Relaxed structures: amorphous Mo41B40W19

A learned potential made each cell by melting and quenching, and DFT then relaxed it at 0 K.

A cell of the glass, with its volume free (40 B, 41 Mo and 19 W atoms), relaxed in r2SCAN:
100
Lattice="10.6411 0 0 0 10.6411 0 0 0 10.6411" pbc="T T T"
Mo 5.853 1.777 0.395
Mo 1.203 10.018 0.522
Mo 1.809 3.653 0.562
B 4.356 6.455 0.602
Mo 8.778 9.677 0.568
Mo 6.89 5.589 0.718
W 4.042 10.57 0.77
B 7.413 3.154 0.949
B 9.126 6.421 0.888
B 1.259 7.912 0.855
B 2.246 1.415 1.046
Mo 9.429 3.922 1.023
Mo 5.744 8.196 1.041
B 6.46 10.398 1.111
B 5.801 3.76 1.346
B 3.069 5.406 1.344
B 7.968 7.677 1.367
W 0.622 5.955 1.686
Mo 0.065 1.44 1.794
Mo 3.091 7.885 2.02
W 3.91 2.797 2.059
W 7.886 1.31 2.351
B 0.725 3.585 2.359
Mo 4.893 5.471 2.566
B 9.138 8.464 2.576
B 9.287 10.272 2.652
W 2.559 0.25 2.942
Mo 0.579 9.111 2.949
W 8.625 6.255 3.048
Mo 7.167 9.146 3.02
W 7.232 4.049 3.115
Mo 5.381 0.396 3.177
W 2.332 4.94 3.493
Mo 9.89 3.794 3.818
B 0.141 5.834 3.905
B 3.522 6.833 3.992
B 6.501 2.155 4.226
B 8.255 2.304 4.241
Mo 1.654 2.451 4.158
B 9.846 7.782 4.153
B 9.059 9.459 4.207
W 10.055 0.873 4.42
Mo 5.651 7.165 4.416
Mo 4.216 2.2 4.632
Mo 3.596 9.041 4.574
W 1.443 7.388 4.744
B 1.409 10.001 4.836
B 7.47 5.652 4.879
B 5.824 9.456 4.922
Mo 5.632 4.331 5.18
B 2.733 0.515 5.276
Mo 7.586 0.368 5.378
B 3.062 3.918 5.611
Mo 9.502 6.257 5.721
Mo 7.714 8.218 5.713
B 0.135 2.485 5.786
Mo 0.864 4.621 5.862
B 6.222 2.3 6.043
Mo 10.23 9.102 6.033
W 3.569 6.068 6.128
Mo 8.571 3.365 6.178
Mo 4.841 0.377 6.306
Mo 2.179 2.109 6.88
Mo 4.904 8.379 6.946
Mo 2.251 9.566 6.875
Mo 6.906 5.903 7.035
B 6.601 3.615 7.11
B 6.729 9.817 7.156
Mo 10.142 0.885 7.377
B 10.604 3.168 7.407
W 4.453 3.681 7.503
Mo 1.051 7.154 7.533
B 9.249 7.419 7.64
Mo 7.163 1.437 7.872
B 6.839 8.169 7.855
B 3.295 7.184 8.051
Mo 9.628 5.15 8.161
B 4.01 10.126 8.164
W 1.732 4.459 8.34
B 0.459 9.421 8.336
W 8.684 9.566 8.298
B 9.07 2.788 8.355
B 3.646 5.499 8.414
Mo 4.635 1.452 8.829
Mo 2.101 0.434 9.14
B 2.787 2.699 9.12
Mo 5.324 6.667 9.133
W 7.28 4.027 9.235
Mo 6.061 9.727 9.432
Mo 0.322 2.398 9.492
B 10.351 10.587 9.536
W 7.922 7.338 9.656
W 3.363 8.684 9.675
Mo 10.496 7.597 9.849
Mo 8.527 1.482 10.148
B 0.266 5.087 10.067
W 2.351 6.31 10.096
W 4.367 4.272 10.242
B 9.011 5.419 10.159
B 3.485 2.06 10.61

A cell of the glass, with its volume free (40 B, 41 Mo and 19 W atoms), relaxed in r2SCAN:
100
Lattice="10.6259 0 0 0 10.6259 0 0 0 10.6259" pbc="T T T"
B 5.864 0.164 0.13
W 10.03 3.343 0.401
B 7.719 0.202 0.5
W 4.459 2.043 0.485
Mo 4.85 6.811 0.53
Mo 1.448 10.065 0.501
B 9.115 1.208 0.711
Mo 7.269 4.714 0.872
W 6.989 8.832 0.886
B 8.046 6.854 1.059
Mo 4.216 9.709 1.189
Mo 0.742 5.588 1.407
Mo 10.051 7.972 1.483
B 3.096 5.763 1.62
Mo 2.164 7.757 1.611
W 2.283 3.508 1.796
B 6.138 2.818 1.963
W 0.543 1.371 2.182
W 6.384 0.643 2.327
Mo 4.815 4.552 2.253
Mo 8.37 2.581 2.472
W 9.001 10.261 2.547
B 10.51 3.609 2.61
B 8.193 8.003 2.611
Mo 6.499 6.632 2.719
Mo 9.004 5.717 2.752
B 0.453 9.332 2.914
Mo 3.949 1.654 3.11
Mo 4.353 7.766 3.263
W 2.545 9.941 3.263
B 0.419 6.72 3.436
B 4.803 10.064 3.373
B 0.291 4.956 3.631
B 7.075 4.706 3.756
Mo 2.478 5.697 3.796
B 1.908 1.177 3.905
B 9.936 1.831 4.007
W 6.768 9.046 3.992
B 3.648 3.717 4.063
W 1.37 3.165 4.338
W 6.036 2.764 4.477
W 9.558 8.127 4.461
B 5.686 0.436 4.605
W 9.032 3.818 4.655
Mo 8.045 0.885 4.831
Mo 1.7 8.06 4.816
Mo 5.055 5.316 4.866
Mo 0.216 10.596 4.914
B 3.673 7.13 5.311
W 7.467 6.537 5.375
W 4.186 9.528 5.462
B 7.149 4.355 5.643
Mo 0.374 5.586 5.79
B 4.024 3.428 5.86
Mo 2.468 1.418 6.039
B 1.969 9.763 6.283
Mo 10.357 2.362 6.391
B 9.27 6.928 6.483
Mo 7.075 9.727 6.488
B 1.762 3.566 6.593
B 9.326 0.299 6.701
W 5.09 1.352 6.7
Mo 5.408 7.475 6.743
Mo 3.062 5.602 6.82
Mo 7.548 2.487 7.006
Mo 10.571 8.629 7.009
Mo 5.786 4.556 7.343
W 8.732 4.837 7.335
B 3.238 10.448 7.302
B 4.921 9.807 7.578
B 1.427 2.326 7.848
B 1.314 6.604 7.799
Mo 2.877 8.236 7.827
B 10.2 6.495 7.941
B 8.849 9.918 8.004
W 0.986 0.122 8.112
Mo 3.512 3.196 8.186
Mo 8.088 7.641 8.3
W 0.708 4.422 8.393
B 4.439 6.36 8.52
B 5.669 2.396 8.654
Mo 6.831 0.196 8.797
Mo 9.434 1.852 8.81
B 6.109 6.5 8.873
B 7.377 5.383 9.057
Mo 3.662 0.12 9.416
B 8.305 3.894 9.434
Mo 5.291 8.557 9.368
Mo 0.626 7.837 9.665
Mo 2.641 6.032 9.815
Mo 5.319 4.413 9.879
Mo 1.779 2.086 10.02
Mo 9.376 5.831 10.112
Mo 9.428 9.819 10.082
B 3.012 8.476 10.21
B 3.232 3.792 10.408
B 1.485 4.226 10.434
B 8.598 7.817 10.397
B 10.623 1.036 10.527
Mo 7.142 2.237 10.476

A cell of the glass, with its volume free (40 B, 41 Mo and 19 W atoms), relaxed in r2SCAN:
100
Lattice="10.6306 0 0 0 10.6306 0 0 0 10.6306" pbc="T T T"
B 4.6 6.43 0.067
W 0.081 3.601 0.341
Mo 8.799 5.651 0.298
Mo 5.649 0.11 0.446
B 8.072 0.844 0.387
B 2.243 2.882 0.453
W 1.542 0.88 0.688
W 9.866 10.182 0.863
B 7.134 4.459 1.057
Mo 8.269 8.255 1.191
W 0.863 6.051 1.52
W 4.033 2.538 1.643
Mo 1.421 8.753 1.601
B 6.239 8.853 1.557
Mo 6.758 2.376 1.701
Mo 3.539 5.417 1.686
W 4.137 8.197 1.668
W 6.329 6.427 1.772
Mo 9.628 1.907 2.138
B 9.852 4.521 2.166
B 5.438 4.27 2.337
Mo 1.549 3.458 2.455
B 5.211 9.906 2.615
W 3.065 0.043 2.712
B 0.648 0.13 2.739
B 5.159 0.978 2.705
B 2.564 7.047 2.746
Mo 7.366 0.095 2.897
Mo 9.338 6.807 3.022
W 7.775 4.478 3.16
B 0.973 7.491 3.39
B 3.772 4.052 3.475
Mo 9.628 9.425 3.635
B 7.899 2.267 3.737
B 0.632 1.704 3.77
Mo 6.288 8.412 3.787
B 1.214 9.294 3.759
Mo 4.678 6.152 4.013
B 6.982 6.359 4.018
Mo 5.561 2.764 4.194
Mo 10.18 3.736 4.273
Mo 1.969 5.552 4.318
W 2.691 2.372 4.553
W 3.124 8.39 4.604
W 4.937 0.067 4.849
B 7.134 1.186 4.939
Mo 9.399 1.144 5.014
B 8.763 8.042 5.104
Mo 1.503 0.101 5.399
Mo 8.662 5.747 5.436
Mo 0.311 7.608 5.496
B 0.64 2.266 5.591
B 7.155 7.491 5.591
B 0.181 5.354 5.685
Mo 7.536 3.283 5.831
B 1.316 3.981 5.792
W 7.422 9.794 5.886
Mo 3.77 4.309 6.004
Mo 6.085 5.586 6.133
B 3.399 6.582 6.126
B 6.148 1.397 6.355
Mo 5.165 8.187 6.505
B 3.5 9.968 6.451
Mo 3.955 1.542 6.827
B 0.011 1.323 6.944
W 9.899 3.701 7.069
Mo 10.076 9.71 7.147
B 9.981 6.052 7.151
Mo 8.432 7.653 7.438
W 2.349 8.288 7.425
Mo 8.156 1.241 7.475
Mo 1.812 2.747 7.511
Mo 1.55 5.678 7.494
B 0.135 7.507 7.659
W 6.017 2.975 8.064
Mo 5.481 10.418 8.089
B 3.886 3.727 8.194
Mo 1.786 0.174 8.279
Mo 7.759 5.27 8.305
W 4.434 6.026 8.267
B 4.278 8.368 8.564
B 0.611 4.037 8.851
Mo 10.102 1.572 9.207
B 9.553 4.285 9.203
Mo 8.158 9.794 9.329
B 10.457 10.023 9.293
B 6.916 1.083 9.431
W 3.689 1.924 9.582
B 1.485 2.452 9.627
B 8.118 7.436 9.643
Mo 10.371 7.821 9.732
W 2.593 4.6 9.88
B 0.536 5.658 9.92
Mo 5.93 7.986 9.929
Mo 2.575 7.29 10.038
Mo 7.941 3.03 10.108
B 1.214 9.461 10.131
Mo 3.406 9.758 10.122
B 5.766 2.182 10.249
Mo 5.442 4.414 10.383

A cell of the glass, with its volume free (40 B, 41 Mo and 19 W atoms), relaxed in r2SCAN:
100
Lattice="10.6318 0 0 0 10.6318 0 0 0 10.6318" pbc="T T T"
B 3.948 2.025 0.012
Mo 10.267 2.677 0.236
Mo 4.852 6.431 0.327
Mo 9.119 10.427 0.393
Mo 6.4 1.321 0.482
W 6.757 8.891 0.549
Mo 2.097 3.248 0.752
Mo 9.41 7.703 0.901
B 4.393 8.437 1.057
B 6.873 3.461 1.263
B 6.433 5.197 1.277
W 4.598 3.797 1.398
Mo 8.713 4.814 1.423
W 0.633 5.601 1.445
B 2.984 5.411 1.609
Mo 2.37 9.579 1.699
B 10.579 9.569 1.812
B 7.475 10.564 1.912
Mo 0.825 1.174 2.106
Mo 3.834 1.234 2.197
Mo 8.601 2.038 2.184
B 6.028 2.433 2.375
B 10.557 3.597 2.455
Mo 6.971 6.972 2.459
W 5.474 9.584 2.765
B 2.283 6.227 3.018
B 9.252 6.762 2.998
Mo 0.73 7.82 2.976
Mo 8.669 9.217 3.179
Mo 4.514 5.739 3.307
Mo 2.234 3.911 3.357
W 6.912 4.264 3.386
B 0.017 10.003 3.515
W 6.817 1.006 3.741
B 9.058 3.533 3.74
Mo 3.426 8.222 3.778
B 2.582 1.717 3.871
Mo 4.803 2.876 4.192
Mo 0.298 2.304 4.332
Mo 10.361 5.226 4.26
B 5.672 7.765 4.4
W 1.929 10.288 4.479
Mo 7.745 6.746 4.92
B 3.615 4.418 5.089
B 8.213 4.531 5.149
Mo 4.384 0.422 5.22
Mo 10.541 8.111 5.345
W 9.614 0.155 5.39
Mo 2.219 6.108 5.428
B 6.866 3.227 5.467
W 6.751 9.695 5.488
B 2.045 8.397 5.711
B 8.541 8.624 5.678
Mo 5.095 5.898 5.929
B 7.072 1.537 5.994
W 2.614 2.343 6.005
W 9.075 2.774 6.273
B 0.113 6.12 6.34
Mo 4.101 8.244 6.366
B 0.509 1.683 6.464
B 9.32 5.111 6.476
B 3.33 4.464 6.795
Mo 5.155 2.805 6.873
B 5.953 0.656 7.025
B 8.21 0.693 7.083
W 0.766 4.045 7.073
Mo 1.407 10.199 7.112
Mo 7.222 4.958 7.299
B 5.501 9.64 7.314
Mo 6.973 7.762 7.463
Mo 9.238 9.433 7.64
W 1.339 7.529 7.749
W 3.806 0.394 7.926
B 1.656 1.729 7.929
B 4.919 4.696 7.86
Mo 9.503 6.68 8.193
Mo 7.236 2.238 8.349
Mo 10.052 1.316 8.416
W 3.316 6.065 8.36
B 5.622 6.169 8.58
Mo 3.239 3.192 8.809
W 6.969 10.301 8.884
Mo 9.051 4.112 8.967
B 2.622 9.305 8.992
W 4.868 8.293 9.072
B 5.05 1.762 9.221
B 1.005 2.806 9.172
W 1.072 5.04 9.505
B 8.327 8.521 9.488
Mo 0.33 9.192 9.645
Mo 5.933 4.078 9.75
Mo 1.883 0.814 10.047
B 8.453 1.56 10.031
Mo 7.41 6.421 10.014
B 0.331 7.03 10.055
B 9.711 5.826 10.325
B 3.144 5.073 10.471
Mo 4.28 10.381 10.54
B 7.923 3.072 10.602
W 2.46 7.612 10.608

A cell of the glass, with its volume free (40 B, 41 Mo and 19 W atoms), relaxed in r2SCAN:
100
Lattice="10.6474 0 0 0 10.6474 0 0 0 10.6474" pbc="T T T"
Mo 7.152 3.552 0.021
B 0.819 4.508 0.333
B 10.636 8.998 0.256
W 0.507 6.786 0.478
Mo 6.074 7.801 0.514
B 1.006 1.447 0.604
B 7.478 9.438 0.783
W 4.681 3.853 1
B 6.197 5.573 1.044
B 1.485 8.768 1.091
B 9.162 9.631 1.106
Mo 7.851 0.865 1.239
B 10.076 4.63 1.417
Mo 2.656 5.424 1.591
B 4.678 6.34 1.612
Mo 3.598 8.509 1.648
W 5.566 10.306 1.739
W 8.301 5.944 1.768
Mo 2.982 1.369 1.972
Mo 10.47 0.508 2.15
B 6.641 4.311 2.185
W 8.588 3.048 2.277
Mo 1.075 3.22 2.344
B 1.762 7.402 2.281
W 10.287 8.27 2.484
B 3.462 3.482 2.77
W 7.717 8.746 2.789
Mo 5.663 2.307 2.939
B 9.647 4.704 3.325
Mo 1.754 9.432 3.345
B 8.587 0.858 3.436
W 5.281 7.854 3.492
Mo 0.791 5.912 3.645
Mo 4.914 5.147 3.655
B 7.081 6.636 3.667
B 2.605 4.592 3.838
Mo 3.98 10.564 3.883
B 6.125 9.906 4.013
Mo 7.584 4.454 4.251
B 7.581 2.098 4.396
Mo 9.917 2.367 4.399
Mo 2.925 7.134 4.523
B 1.275 3.639 4.562
Mo 9.121 6.971 4.59
Mo 1.565 1.107 4.702
Mo 9.92 9.951 4.65
Mo 3.546 2.657 4.88
B 0.512 8.008 4.859
B 8.396 0.797 5.329
W 7.445 8.937 5.52
W 6.02 0.906 5.656
Mo 10.123 4.753 5.688
Mo 6.3 6.499 5.827
B 4.203 5.652 5.881
W 4.793 9.044 5.884
B 3.656 0.512 6.048
B 0.882 2.841 6.069
W 5.716 3.785 6.125
B 10.002 8.34 6.224
Mo 1.964 9.463 6.15
W 2.056 4.95 6.281
B 7.96 5.096 6.323
Mo 8.288 2.785 6.56
Mo 10.401 1.015 6.812
B 3.569 3.438 6.903
B 4.504 1.926 6.968
Mo 8.761 6.97 7.432
Mo 3.39 7.241 7.362
B 6.405 9.964 7.353
B 4.981 5.62 7.499
B 9.098 4.691 7.643
Mo 8.689 9.871 7.57
Mo 2.388 1.481 7.695
B 0.044 5.716 7.743
Mo 0.201 3.382 8.128
B 2.423 3.703 8.136
Mo 6.534 1.782 8.19
W 4.266 10.207 8.183
W 6.965 4.845 8.285
W 6.136 7.811 8.268
B 2.252 9.198 8.337
B 0.899 10.386 8.333
Mo 0.363 8.071 8.66
B 8.522 3.143 8.823
Mo 4.567 3.44 8.808
Mo 1.789 5.549 9.171
B 0.788 1.411 9.313
Mo 6.746 10.231 9.598
W 9.792 0.032 9.828
B 8.08 1.59 9.8
W 9.425 5.3 9.784
Mo 4.868 5.837 9.83
Mo 3.193 7.843 9.899
B 7.252 6.041 10.237
Mo 8.611 7.998 10.178
W 2.239 2.967 10.267
Mo 2.193 10.496 10.29
B 4.564 9.652 10.413
Mo 4.759 1.38 10.498
Mo 9.914 2.691 10.641

A cell of the glass, with its volume free (40 B, 41 Mo and 19 W atoms), relaxed in r2SCAN:
100
Lattice="10.6507 0 0 0 10.6507 0 0 0 10.6507" pbc="T T T"
W 2.737 4.024 0.008
Mo 3.309 6.734 0.016
B 0.152 10.533 0.047
B 3.221 9.003 0.132
Mo 7.097 8.805 0.587
W 6.335 2.009 0.79
W 5.301 4.68 0.832
W 9.134 3.684 0.891
B 0.74 4.021 0.889
Mo 2.187 0.051 1.026
W 8.669 0.586 0.953
Mo 0.255 6.357 1.149
Mo 7.682 5.991 1.241
B 0.12 0.997 1.511
B 5.572 6.993 1.518
B 4.307 0.972 1.592
Mo 4.688 9.261 1.67
W 10.324 9.284 1.933
Mo 1.808 2.513 2.296
Mo 2.478 5.315 2.379
B 4.028 7.145 2.442
B 9.359 7.24 2.428
Mo 2.195 8.307 2.417
B 0.214 4.149 2.537
B 7.799 1.684 2.602
Mo 4.393 2.987 2.716
B 0.922 0.447 2.923
Mo 6.055 0.283 3.072
W 7.034 3.663 3.116
W 7.237 7.973 3.071
Mo 5.446 5.735 3.371
Mo 3.12 0.243 3.518
W 9.816 2.191 3.541
Mo 9.178 5.214 3.488
B 9.427 8.444 3.686
Mo 8.424 10.418 3.963
B 3.424 4.385 4.204
Mo 0.55 7.077 4.266
W 4.619 8.815 4.274
B 1.334 1.474 4.358
B 2.283 8.76 4.647
W 1.078 4.058 4.726
W 0.406 9.989 4.693
W 3.167 6.562 4.811
B 6.811 9.155 4.928
Mo 6.603 1.959 4.971
B 8.407 3.53 4.974
B 4.826 0.544 5.059
B 7.505 5.282 5.051
Mo 3.248 2.372 5.249
W 8.605 7.569 5.468
B 9.95 3.03 5.713
Mo 5.199 4.321 5.679
Mo 5.963 7.035 5.666
B 3.007 4.572 5.929
Mo 8.844 1.112 6.233
B 7.936 9.586 6.203
Mo 3.118 10.344 6.214
Mo 9.515 5.11 6.386
B 10.45 7.263 6.446
B 4.103 8.159 6.42
Mo 0.797 1.488 6.6
B 7.541 5.928 6.781
W 5.735 9.874 6.795
W 1.325 5.711 6.949
Mo 1.682 8.291 6.862
Mo 7.372 3.406 7.049
B 0.474 3.638 7.013
Mo 4.964 1.86 7.22
Mo 10.016 9.46 7.231
B 2.854 1.393 7.521
Mo 3.847 6.146 7.516
B 9.625 2.987 7.574
B 7.058 1.223 7.653
B 6.083 5.864 7.697
B 5.423 7.739 7.674
Mo 2.548 3.45 7.916
B 7.912 10.357 7.855
Mo 7.547 8.023 8.013
B 3.937 0.219 8.311
W 3.716 8.718 8.604
Mo 10.184 6.967 8.738
Mo 1.65 0.079 8.841
B 2.063 7.05 8.764
Mo 5.132 4.085 8.925
W 7.941 5.187 8.92
B 6.336 2.223 9.026
B 2.238 5.394 9.081
Mo 0.072 4.342 9.219
Mo 8.587 2.037 9.297
Mo 6.14 10.628 9.359
Mo 9.132 9.48 9.658
Mo 5.786 6.809 9.777
B 8.227 7.188 10.023
Mo 3.792 1.676 10.085
B 7.038 3.575 10.089
W 1.131 8.499 10.199
Mo 0.669 2.032 10.28
B 4.999 8.813 10.281
B 9.367 5.761 10.442
